Relaxed structures: P-3m1 Pr2O2Se(0001) on I-42d CuInSe2(101)

8 cells of Pr2O2Se(0001) on 3 of CuInSe2(101), with [1-100] along [11-1]; the film is strained by +1.8% and −1.6% in the plane and +0.0% along its normal. The learned potential PET-MAD placed the film on the substrate, for up to three pairs of terminations. DFT then relaxed up to 6 Å on each side of the interface, with the rest of the substrate held and the rest of the film rigid, and the same atoms of each slab alone.

The interface (30 Cu, 30 In, 48 O, 48 Pr and 84 Se atoms), relaxed in r2SCAN+rVV10:
240
Lattice="-2.893 6.4874 0 -14.4651 -6.4874 0 0 0 60.48" pbc="T T F"
Se -12.857 -4.429 7.032
Se -9.964 2.059 7.032
Se -4.178 2.059 7.032
Cu -14.464 -5.808 7.806
Cu -11.571 0.68 7.806
Cu -5.785 0.68 7.806
Cu -14.17 -3.112 8.401
Cu -8.384 -3.112 8.401
Cu -5.491 3.376 8.401
Se -13.161 -0.758 8.58
Se -7.375 -0.758 8.58
Se -4.482 5.729 8.58
In -11.69 -5.101 9.224
In -8.797 1.387 9.224
In -3.011 1.387 9.224
Se -15.82 -3.203 10.039
Se -10.034 -3.203 10.039
Se -7.141 3.284 10.039
In -11.594 -1.179 10.628
In -5.808 -1.179 10.628
In -2.915 5.309 10.628
Se -13.01 -5.686 11.43
Se -10.117 0.802 11.43
Se -4.331 0.802 11.43
Cu -14.465 -3.834 11.922
Cu -8.679 -3.834 11.922
Cu -5.786 2.654 11.922
Se -13.193 -1.889 12.57
Se -7.407 -1.889 12.57
Se -4.514 4.598 12.57
Cu -14.465 0.055 13.217
Cu -8.679 0.055 13.217
Cu -2.893 0.055 13.217
Se -13.019 1.922 13.708
Se -7.233 1.922 13.708
Se -1.447 1.921 13.708
In -11.572 -2.544 14.512
In -5.786 -2.544 14.512
In -2.893 3.944 14.512
Se -15.737 -0.599 15.159
Se -9.951 -0.599 15.159
Se -4.165 -0.599 15.159
In -14.465 -5.142 15.806
In -11.572 1.345 15.806
In -5.786 1.345 15.806
Se -13.019 -3.12 16.61
Se -7.233 -3.12 16.61
Se -4.34 3.368 16.61
Cu -14.465 -1.253 17.101
Cu -8.679 -1.253 17.101
Cu -2.893 -1.253 17.101
Se -13.193 0.691 17.749
Se -7.407 0.691 17.749
Se -1.621 0.691 17.749
Cu -11.572 -3.852 18.396
Cu -8.679 2.635 18.396
Cu -2.893 2.635 18.396
Se -15.912 -1.986 18.887
Se -10.126 -1.986 18.887
Se -7.233 4.502 18.887
In -14.465 -6.451 19.691
In -11.572 0.037 19.691
In -5.786 0.037 19.691
Se -12.844 -4.506 20.338
Se -9.951 1.981 20.338
Se -4.165 1.981 20.338
In -14.465 -2.562 20.985
In -8.679 -2.562 20.985
In -5.786 3.926 20.985
Se -13.019 -0.54 21.789
Se -7.233 -0.54 21.789
Se -1.447 -0.54 21.789
Cu -11.572 -5.16 22.28
Cu -8.679 1.327 22.28
Cu -2.893 1.327 22.28
Se -10.3 -3.216 22.927
Se -7.407 3.271 22.927
Se -1.621 3.271 22.927
Cu -11.572 -1.272 23.575
Cu -5.786 -1.272 23.575
Cu -2.893 5.216 23.575
Se -15.912 0.595 24.066
Se -10.126 0.595 24.066
Se -4.34 0.595 24.066
In -14.465 -3.87 24.869
In -8.679 -3.87 24.869
In -5.786 2.617 24.869
Se -12.844 -1.926 25.517
Se -7.058 -1.926 25.517
Se -4.165 4.561 25.517
In -14.465 0.018 26.164
In -8.679 0.018 26.164
In -2.893 0.018 26.164
Se -10.099 -4.463 27.008
Se -7.254 2.02 26.976
Se -1.458 2.052 26.952
Cu -11.527 -2.57 27.458
Cu -8.789 3.824 27.544
Cu -2.908 3.921 27.47
Se -16.165 -0.55 28.016
Se -4.484 -0.742 28.081
Se -10.289 -0.6 28.127
Cu -14.55 -5.103 28.828
Cu -5.962 1.036 28.759
Cu -11.681 1.277 28.933
Se -4.457 2.945 29.041
Se -13.111 -3.178 29.195
Se -10.126 3.101 29.455
In -14.411 -0.988 29.885
In -5.586 5.136 29.888
In -8.639 -1.244 30.077
In -2.279 2.574 30.308
Se -1.055 0.413 30.826
Se -6.934 0.529 30.876
Se -13.067 0.921 30.93
In -11.798 -3.527 31.421
In -8.422 2.586 31.421
Se -15.978 -1.97 31.66
Se -10.483 -1.366 31.859
Se -6.927 4.58 31.977
O -12.238 -3.323 33.474
O -8.563 2.557 33.532
O -8.363 -1.369 34.034
O -15.369 -0.461 34.027
O -4.881 0.45 33.962
O -11.807 1.13 33.964
O -1.331 1.817 33.978
O -4.405 4.286 33.993
Pr -13.147 -0.729 34.322
Pr -9.736 -3.25 34.421
Pr -6.171 -1.516 34.397
Pr -2.607 -0.052 34.401
Pr -5.788 2.485 34.37
Pr -13.555 -4.97 34.542
Pr -9.555 0.661 34.478
Pr -2.2 3.996 34.538
Se -10.872 -1.185 36.443
Se -14.348 -2.71 36.481
Se -7.197 0.564 36.465
Se -14.039 1.341 36.476
Se -3.586 2.115 36.52
Se -10.405 2.94 36.48
Se -6.846 4.541 36.452
Se -3.244 6.159 36.553
Pr -12.13 -3.027 38.531
Pr -8.505 -1.396 38.51
Pr -15.383 -0.581 38.52
Pr -4.897 0.232 38.516
Pr -11.768 1.041 38.516
Pr -1.286 1.848 38.52
Pr -8.15 2.659 38.519
Pr -4.536 4.274 38.524
O -13.445 -4.929 39.138
O -9.829 -3.307 39.138
O -6.212 -1.685 39.138
O -13.083 -0.874 39.138
O -2.596 -0.063 39.138
O -9.467 0.748 39.138
O -5.851 2.37 39.138
O -2.234 3.992 39.138
O -12.135 -3.005 40.914
O -8.519 -1.383 40.914
O -15.39 -0.572 40.914
O -4.902 0.239 40.914
O -11.773 1.05 40.914
O -1.286 1.861 40.914
O -8.157 2.671 40.914
O -4.541 4.293 40.914
Pr -13.453 -4.915 41.528
Pr -9.837 -3.293 41.528
Pr -6.221 -1.671 41.528
Pr -13.092 -0.86 41.528
Pr -2.604 -0.049 41.528
Pr -9.475 0.762 41.528
Pr -5.859 2.384 41.528
Pr -2.243 4.006 41.528
Se -14.418 -2.749 43.568
Se -10.802 -1.128 43.568
Se -7.185 0.494 43.568
Se -14.056 1.305 43.568
Se -3.569 2.116 43.568
Se -10.44 2.927 43.568
Se -6.824 4.549 43.568
Se -3.208 6.171 43.568
Pr -12.128 -3.018 45.609
Pr -8.511 -1.396 45.609
Pr -15.382 -0.585 45.609
Pr -4.895 0.226 45.609
Pr -11.766 1.037 45.609
Pr -1.279 1.848 45.609
Pr -8.15 2.659 45.609
Pr -4.534 4.28 45.609
O -13.445 -4.929 46.222
O -9.829 -3.307 46.222
O -6.212 -1.685 46.222
O -13.083 -0.874 46.222
O -2.596 -0.063 46.222
O -9.467 0.748 46.222
O -5.851 2.37 46.222
O -2.234 3.992 46.222
O -12.135 -3.005 47.998
O -8.519 -1.383 47.998
O -15.39 -0.572 47.998
O -4.902 0.239 47.998
O -11.773 1.05 47.998
O -1.286 1.861 47.998
O -8.157 2.671 47.998
O -4.541 4.293 47.998
Pr -13.453 -4.915 48.612
Pr -9.837 -3.293 48.612
Pr -6.221 -1.671 48.612
Pr -13.092 -0.86 48.612
Pr -2.604 -0.049 48.612
Pr -9.475 0.762 48.612
Pr -5.859 2.384 48.612
Pr -2.243 4.006 48.612
Se -14.413 -2.759 50.704
Se -10.797 -1.137 50.704
Se -7.18 0.485 50.704
Se -14.051 1.296 50.704
Se -3.564 2.107 50.704
Se -10.435 2.917 50.704
Se -6.819 4.539 50.704
Se -3.203 6.161 50.704
Pr -12.117 -3.035 52.795
Pr -8.501 -1.413 52.795
Pr -15.372 -0.602 52.795
Pr -4.885 0.209 52.795
Pr -11.756 1.02 52.795
Pr -1.269 1.831 52.795
Pr -8.14 2.641 52.795
Pr -4.523 4.263 52.795
O -13.444 -4.926 53.356
O -9.827 -3.304 53.356
O -6.211 -1.682 53.356
O -13.082 -0.871 53.356
O -2.595 -0.06 53.356
O -9.466 0.751 53.356
O -5.849 2.373 53.356
O -2.233 3.994 53.356

The strained slab of P-3m1 Pr2O2Se(0001) alone (48 O, 48 Pr and 24 Se atoms), relaxed in r2SCAN+rVV10:
120
Lattice="-2.893 6.4874 0 -14.4651 -6.4874 0 0 0 33.6" pbc="T T F"
O -12.162 -3.006 7.104
O -8.545 -1.385 7.104
O -15.417 -0.574 7.104
O -4.929 0.237 7.104
O -11.8 1.048 7.104
O -1.313 1.859 7.104
O -8.184 2.67 7.104
O -4.567 4.292 7.104
Pr -13.485 -4.902 7.681
Pr -9.869 -3.281 7.681
Pr -6.253 -1.659 7.681
Pr -13.124 -0.848 7.681
Pr -2.636 -0.037 7.681
Pr -9.507 0.774 7.681
Pr -5.891 2.396 7.681
Pr -2.275 4.018 7.681
Se -14.446 -2.747 9.726
Se -10.83 -1.125 9.726
Se -7.213 0.497 9.726
Se -14.084 1.308 9.726
Se -3.597 2.119 9.726
Se -10.468 2.93 9.726
Se -6.852 4.551 9.726
Se -3.235 6.173 9.726
Pr -12.152 -3.024 11.766
Pr -8.535 -1.403 11.766
Pr -15.406 -0.592 11.766
Pr -4.919 0.219 11.766
Pr -11.79 1.03 11.766
Pr -1.303 1.841 11.766
Pr -8.174 2.652 11.766
Pr -4.558 4.274 11.766
O -13.467 -4.936 12.383
O -9.851 -3.314 12.383
O -6.235 -1.692 12.383
O -13.106 -0.881 12.383
O -2.618 -0.07 12.383
O -9.489 0.741 12.383
O -5.873 2.363 12.383
O -2.257 3.985 12.383
O -12.157 -3.012 14.158
O -8.541 -1.39 14.158
O -15.412 -0.579 14.158
O -4.925 0.231 14.158
O -11.796 1.042 14.158
O -1.309 1.853 14.158
O -8.179 2.664 14.158
O -4.563 4.286 14.158
Pr -13.476 -4.922 14.773
Pr -9.859 -3.3 14.773
Pr -6.243 -1.678 14.773
Pr -13.114 -0.867 14.773
Pr -2.627 -0.056 14.773
Pr -9.498 0.755 14.773
Pr -5.881 2.377 14.773
Pr -2.265 3.998 14.773
Se -14.44 -2.757 16.813
Se -10.824 -1.135 16.813
Se -7.208 0.487 16.813
Se -14.079 1.298 16.813
Se -3.592 2.109 16.813
Se -10.463 2.92 16.813
Se -6.846 4.542 16.813
Se -3.23 6.163 16.813
Pr -12.15 -3.025 18.853
Pr -8.534 -1.403 18.853
Pr -15.405 -0.592 18.853
Pr -4.918 0.219 18.853
Pr -11.789 1.03 18.853
Pr -1.301 1.84 18.853
Pr -8.172 2.651 18.853
Pr -4.556 4.273 18.853
O -13.467 -4.936 19.467
O -9.851 -3.314 19.467
O -6.235 -1.692 19.467
O -13.106 -0.881 19.467
O -2.618 -0.07 19.467
O -9.489 0.741 19.467
O -5.873 2.363 19.467
O -2.257 3.985 19.467
O -12.157 -3.012 21.243
O -8.541 -1.39 21.243
O -15.412 -0.579 21.243
O -4.925 0.231 21.243
O -11.796 1.042 21.243
O -1.309 1.853 21.243
O -8.179 2.664 21.243
O -4.563 4.286 21.243
Pr -13.476 -4.922 21.857
Pr -9.859 -3.3 21.857
Pr -6.243 -1.678 21.857
Pr -13.114 -0.867 21.857
Pr -2.627 -0.056 21.857
Pr -9.498 0.755 21.857
Pr -5.881 2.377 21.857
Pr -2.265 3.998 21.857
Se -14.435 -2.766 23.948
Se -10.819 -1.144 23.948
Se -7.203 0.478 23.948
Se -14.074 1.288 23.948
Se -3.587 2.099 23.948
Se -10.458 2.91 23.948
Se -6.841 4.532 23.948
Se -3.225 6.154 23.948
Pr -12.14 -3.042 26.04
Pr -8.524 -1.42 26.04
Pr -15.395 -0.609 26.04
Pr -4.907 0.201 26.04
Pr -11.778 1.012 26.04
Pr -1.291 1.823 26.04
Pr -8.162 2.634 26.04
Pr -4.546 4.256 26.04
O -13.466 -4.933 26.601
O -9.85 -3.311 26.601
O -6.233 -1.689 26.601
O -13.104 -0.878 26.601
O -2.617 -0.067 26.601
O -9.488 0.744 26.601
O -5.872 2.366 26.601
O -2.256 3.987 26.601

The interface (30 Cu, 30 In, 48 O, 48 Pr and 84 Se atoms), relaxed in r2SCAN+rVV10:
240
Lattice="-2.893 6.4874 0 -14.4651 -6.4874 0 0 0 60.48" pbc="T T F"
Se -13.08 -0.687 6.998
Se -7.294 -0.687 6.998
Se -4.401 5.8 6.998
Se -15.65 -3.128 8.166
Se -9.864 -3.128 8.166
Se -6.971 3.359 8.166
In -14.028 1.174 8.374
In -8.242 1.174 8.374
In -2.456 1.174 8.374
In -11.549 -1.331 8.94
In -5.763 -1.331 8.94
In -2.87 5.156 8.94
Se -13.145 -5.708 9.901
Se -10.252 0.78 9.901
Se -4.466 0.78 9.901
Cu -14.609 -3.773 10.223
Cu -8.823 -3.773 10.223
Cu -5.93 2.715 10.223
Se -13.173 -1.92 10.935
Se -7.387 -1.92 10.935
Se -4.494 4.567 10.935
Cu -14.447 0.029 11.564
Cu -8.661 0.029 11.564
Cu -2.875 0.029 11.564
Se -13.031 1.921 12.092
Se -7.245 1.921 12.092
Se -1.458 1.921 12.092
In -11.572 -2.544 12.886
In -5.786 -2.544 12.886
In -2.893 3.944 12.886
Se -15.737 -0.599 13.534
Se -9.951 -0.599 13.534
Se -4.165 -0.599 13.534
In -14.465 -5.142 14.181
In -11.572 1.345 14.181
In -5.786 1.345 14.181
Se -13.019 -3.12 14.985
Se -7.233 -3.12 14.985
Se -4.34 3.368 14.985
Cu -14.465 -1.253 15.476
Cu -8.679 -1.253 15.476
Cu -2.893 -1.253 15.476
Se -13.193 0.691 16.123
Se -7.407 0.691 16.123
Se -1.621 0.691 16.123
Cu -11.572 -3.852 16.771
Cu -8.679 2.635 16.771
Cu -2.893 2.635 16.771
Se -15.912 -1.986 17.262
Se -10.126 -1.986 17.262
Se -7.233 4.502 17.262
In -14.465 -6.451 18.065
In -11.572 0.037 18.065
In -5.786 0.037 18.065
Se -12.844 -4.506 18.713
Se -9.951 1.981 18.713
Se -4.165 1.981 18.713
In -14.465 -2.562 19.36
In -8.679 -2.562 19.36
In -5.786 3.926 19.36
Se -13.019 -0.54 20.164
Se -7.233 -0.54 20.164
Se -1.447 -0.54 20.164
Cu -11.572 -5.16 20.655
Cu -8.679 1.327 20.655
Cu -2.893 1.327 20.655
Se -10.3 -3.216 21.302
Se -7.407 3.271 21.302
Se -1.621 3.271 21.302
Cu -11.572 -1.272 21.95
Cu -5.786 -1.272 21.95
Cu -2.893 5.216 21.95
Se -15.912 0.595 22.441
Se -10.126 0.595 22.441
Se -4.34 0.595 22.441
In -14.465 -3.87 23.244
In -8.679 -3.87 23.244
In -5.786 2.617 23.244
Se -12.844 -1.926 23.892
Se -7.058 -1.926 23.892
Se -4.165 4.561 23.892
In -14.465 0.018 24.539
In -8.679 0.018 24.539
In -2.893 0.018 24.539
Se -10.126 -4.447 25.343
Se -7.233 2.041 25.343
Se -1.447 2.041 25.343
Cu -11.572 -2.58 25.834
Cu -5.786 -2.58 25.834
Cu -2.893 3.907 25.834
Se -16.086 -0.636 26.481
Se -10.3 -0.636 26.481
Se -4.514 -0.636 26.481
Cu -14.388 -5.134 27.066
Cu -5.819 1.281 27.143
Cu -11.566 1.326 27.157
Se -13.007 -3.264 27.629
Se -4.406 3.183 27.56
Se -10.002 3.099 27.696
In -8.639 -1.389 28.372
In -14.498 -1.288 28.433
In -2.927 -1.313 28.428
Se -1.45 0.769 28.822
Se -6.992 0.511 29.115
Se -12.949 0.721 29.076
In -3.035 2.656 29.699
In -11.678 -3.842 29.823
In -8.586 2.483 29.874
Cu -14.326 -6.122 30.433
Se -16.136 -1.702 30.441
Se -10.16 -1.773 30.495
Cu -5.266 -0.088 30.556
Cu -11.256 0.316 30.618
Se -6.911 4.372 30.707
Se -13.453 -4.318 31.595
Se -4.016 1.486 31.737
Se -10.215 2.032 31.791
Cu -8.591 -2.368 32.056
Cu -5.14 3.642 32.081
Cu -14.588 -2.352 32.163
O -15.022 -1.366 33.759
O -4.312 3.783 33.825
O -8.213 -2.003 33.88
O -4.672 -0.532 34.014
O -11.528 0.252 34.007
O -0.982 1.198 33.999
O -7.75 1.95 33.989
O -11.698 -3.73 34.106
Pr -13.141 -5.579 34.419
Pr -9.194 0.123 34.404
Pr -5.871 -2.417 34.465
Pr -2.356 -0.646 34.478
Pr -5.574 1.63 34.523
Pr -1.976 3.272 34.471
Pr -9.508 -4.077 34.567
Pr -12.713 -1.632 34.572
Se -14.135 -3.481 36.528
Se -6.898 -0.242 36.532
Se -13.766 0.549 36.544
Se -3.273 1.441 36.544
Se -10.108 2.209 36.535
Se -6.501 3.847 36.54
Se -2.885 5.454 36.491
Se -10.44 -1.833 36.559
Pr -11.808 -3.743 38.567
Pr -8.193 -2.119 38.574
Pr -15.071 -1.315 38.57
Pr -4.589 -0.505 38.566
Pr -11.447 0.306 38.572
Pr -0.961 1.118 38.572
Pr -7.827 1.929 38.568
Pr -4.222 3.563 38.57
O -13.128 -5.655 39.187
O -9.511 -4.034 39.187
O -5.895 -2.412 39.187
O -12.766 -1.601 39.187
O -2.279 -0.79 39.187
O -9.15 0.021 39.187
O -5.534 1.643 39.187
O -1.917 3.265 39.187
O -11.818 -3.732 40.963
O -8.202 -2.11 40.963
O -15.072 -1.299 40.963
O -4.585 -0.488 40.963
O -11.456 0.323 40.963
O -0.969 1.134 40.963
O -7.84 1.944 40.963
O -4.224 3.566 40.963
Pr -13.136 -5.642 41.577
Pr -9.52 -4.02 41.577
Pr -5.904 -2.398 41.577
Pr -12.775 -1.587 41.577
Pr -2.287 -0.776 41.577
Pr -9.158 0.035 41.577
Pr -5.542 1.657 41.577
Pr -1.926 3.279 41.577
Se -14.101 -3.477 43.617
Se -10.485 -1.855 43.617
Se -6.868 -0.233 43.617
Se -13.739 0.578 43.617
Se -3.252 1.389 43.617
Se -10.123 2.2 43.617
Se -6.507 3.822 43.617
Se -2.89 5.444 43.617
Pr -11.811 -3.745 45.658
Pr -8.194 -2.123 45.658
Pr -15.065 -1.312 45.658
Pr -4.578 -0.501 45.658
Pr -11.449 0.31 45.658
Pr -0.962 1.121 45.658
Pr -7.833 1.932 45.658
Pr -4.216 3.553 45.658
O -13.128 -5.655 46.272
O -9.511 -4.034 46.272
O -5.895 -2.412 46.272
O -12.766 -1.601 46.272
O -2.279 -0.79 46.272
O -9.15 0.021 46.272
O -5.534 1.643 46.272
O -1.917 3.265 46.272
O -11.818 -3.732 48.047
O -8.202 -2.11 48.047
O -15.072 -1.299 48.047
O -4.585 -0.488 48.047
O -11.456 0.323 48.047
O -0.969 1.134 48.047
O -7.84 1.944 48.047
O -4.224 3.566 48.047
Pr -13.136 -5.642 48.662
Pr -9.52 -4.02 48.662
Pr -5.904 -2.398 48.662
Pr -12.775 -1.587 48.662
Pr -2.287 -0.776 48.662
Pr -9.158 0.035 48.662
Pr -5.542 1.657 48.662
Pr -1.926 3.279 48.662
Se -14.096 -3.486 50.753
Se -10.48 -1.864 50.753
Se -6.863 -0.242 50.753
Se -13.734 0.569 50.753
Se -3.247 1.38 50.753
Se -10.118 2.191 50.753
Se -6.502 3.812 50.753
Se -2.885 5.434 50.753
Pr -11.8 -3.762 52.844
Pr -8.184 -2.14 52.844
Pr -15.055 -1.329 52.844
Pr -4.568 -0.518 52.844
Pr -11.439 0.293 52.844
Pr -0.952 1.104 52.844
Pr -7.822 1.914 52.844
Pr -4.206 3.536 52.844
O -13.127 -5.653 53.406
O -9.51 -4.031 53.406
O -5.894 -2.409 53.406
O -12.765 -1.598 53.406
O -2.278 -0.787 53.406
O -9.149 0.024 53.406
O -5.532 1.646 53.406
O -1.916 3.268 53.406
